Relaxed structures: ZrBr2I2

One point defect at a time was put into ZrBr2I2: Zr vacancy; Br interstitial. The perfect cell has 30 atoms. Its lattice was held, and the atoms relaxed.

ZrBr2I2 (C2/c), relaxed in rVV10:
{"group": "C2/c", "cell": {"a": 13.028, "b": 7.938, "c": 7.014, "beta": 90.19}, "sites": [["Br", "8f", 0.1255, 0.3738, 0.9004], ["I", "8f", 0.1263, 0.1229, 0.4144], ["Zr", "4e", 0, 0.1725, 0.75]]}

A neutral Zr vacancy in ZrBr2I2 (C2/c), 30-atom cell, relaxed in rVV10 (doubtful: the result may have an error that comes from the set-up or the analysis):
29
Lattice="-6.4621 3.969 -7.041 6.5661 3.969 -6.9875 0.052 -7.9379 -7.0143" pbc="T T T"
Zr 0.246 1.291 -19.079
I 1.847 -1.035 -17.963
I -1.493 1.024 -16.872
Zr 0.166 -1.361 -15.624
I -4.316 -3.253 -14.45
Br 1.74 -2.986 -14.539
I 1.79 0.963 -14.549
I -1.514 -0.842 -13.352
Br 5.279 -1.022 -13.273
Br -1.476 3.064 -13.321
Zr 0.129 1.482 -12.195
Br 1.768 3.1 -11.188
Br -4.65 -1.065 -11.141
I 1.794 -0.788 -10.957
Br -1.485 -2.926 -10.023
I -1.577 1.043 -9.904
Br 4.905 1.133 -9.854
Br -1.509 5.08 -9.831
Zr -0.042 -1.364 -8.666
Br -4.858 0.891 -7.775
Br 1.701 -2.961 -7.745
I 1.581 1.121 -7.643
I -1.68 -1.124 -6.477
I 5.081 3.075 -6.458
Br -2.107 3.258 -6.432
Br 0.055 1.838 -5.374
I 1.778 -0.982 -4.135
I -1.061 1.305 -2.627
Zr 0.154 -1.389 -1.921

A neutral Br interstitial in ZrBr2I2 (C2/c), 30-atom cell, spin-polarized, relaxed in rVV10:
31
Lattice="-6.4621 3.969 -7.041 6.5661 3.969 -6.9875 0.052 -7.9379 -7.0143" pbc="T T T"
Zr 0.062 1.241 -19.273
I 1.762 -1.029 -18.099
I -1.535 0.879 -16.903
Zr 0.101 -1.433 -15.748
Br 1.722 -3.054 -14.713
I -4.755 -3.128 -14.59
I 1.773 0.896 -14.613
I -1.573 -0.948 -13.441
Br -1.375 3.027 -13.272
Br 4.707 -1.277 -13.19
Zr 0.159 1.324 -12.247
Br 1.88 -5.118 -11.418
Br -4.991 -0.929 -11.406
Br 1.852 2.866 -11.199
I 1.667 -1.115 -11.144
Br -2.083 -2.389 -10.099
I -1.496 1.053 -9.888
Br 4.975 0.896 -9.808
Br -1.578 4.906 -9.792
Zr 0.038 -1.455 -8.784
Br 0.059 -4.055 -8.743
Br -4.762 0.891 -7.779
I 1.618 1.007 -7.715
Br 2.171 -2.392 -7.446
I -1.551 -1.086 -6.389
I 4.936 2.837 -6.419
Br -1.604 2.936 -6.22
Zr 0.055 1.28 -5.302
I 1.723 -1.003 -4.073
I -1.604 0.855 -2.934
Zr 0.049 -1.479 -1.764

A neutral Br interstitial in ZrBr2I2 (C2/c), 30-atom cell, spin-polarized, relaxed in r2SCAN+D3(BJ):
31
Lattice="-6.5106 3.9937 -7.0272 6.6507 3.9937 -7.0063 0.0701 -7.9874 -7.0168" pbc="T T T"
Zr 0.105 1.213 -19.287
I 1.779 -1.013 -18.078
I -1.478 0.867 -16.933
Zr 0.133 -1.409 -15.748
Br 1.729 -3.03 -14.742
I -4.804 -3.184 -14.553
I 1.787 0.876 -14.598
I -1.526 -0.931 -13.457
Br -1.338 2.994 -13.261
Br 4.824 -1.341 -13.213
Zr 0.181 1.306 -12.253
Br 1.89 -5.182 -11.453
Br -5.046 -1 -11.419
Br 1.866 2.838 -11.247
I 1.678 -1.095 -11.128
Br -2.031 -2.408 -10.05
I -1.449 1.044 -9.917
Br 5.079 0.963 -9.819
Br -1.547 4.987 -9.76
Zr 0.044 -1.437 -8.8
Br 0.176 -4.014 -8.696
Br -4.838 0.929 -7.809
I 1.61 0.986 -7.699
Br 2.185 -2.355 -7.487
I 5.034 2.861 -6.456
I -1.51 -1.07 -6.413
Br -1.574 2.893 -6.198
Zr 0.073 1.261 -5.295
I 1.715 -0.99 -4.055
I -1.554 0.871 -2.937
Zr 0.048 -1.457 -1.765
